Relaxed structures: Sc2SeTe2

Films of Sc2SeTe2 with (11-20) faces were cut to different thicknesses. Each has the bulk's composition, and bare surfaces. Indices refer to the conventional cell of the ordered crystal (P-6m2). The in-plane lattice was held at the bulk's, and all atoms relaxed.

Sc2SeTe2 (P-6m2), relaxed in PBE (GPAW):
{"group": "P-6m2", "cell": {"a": 4.353, "c": 9.347}, "sites": [["Sc", "1c", "1/3", "2/3", 0], ["Sc", "1f", "2/3", "1/3", 0.5], ["Se", "1b", 0, 0, 0.5], ["Te", "2i", "2/3", "1/3", 0.1827]]}

The (11-20) surface of Sc2SeTe2 (P-6m2), 4.4 Å film, relaxed in PBE (GPAW):
10
Lattice="9.3468 0 0 0 7.5395 0 0 0 15.1765" pbc="T T F"
Se 4.673 3.632 6.057
Te 1.874 6.639 6.564
Te 7.473 6.639 6.564
Sc 4.673 5.965 7.076
Sc 0 1 7.619
Sc 0 4.769 7.557
Sc 4.673 2.195 8.1
Te 1.874 2.869 8.613
Te 7.473 2.869 8.613
Se 4.673 7.402 9.119

The (11-20) surface of Sc2SeTe2 (P-6m2), 6.5 Å film, relaxed in PBE (GPAW):
15
Lattice="9.3468 0 0 0 7.5395 0 0 0 17.3529" pbc="T T F"
Se 4.673 3.661 6.377
Sc 4.673 6.117 6.549
Te 1.804 6.424 6.552
Te 7.543 6.424 6.552
Sc 0 0.995 7.011
Sc 4.673 2.604 8.676
Te 1.725 2.658 8.676
Te 7.622 2.658 8.676
Sc 0 5.184 8.676
Se 4.673 7.512 8.676
Sc 0 0.995 10.342
Sc 4.673 6.117 10.804
Te 1.804 6.424 10.801
Te 7.543 6.424 10.801
Se 4.673 3.661 10.976
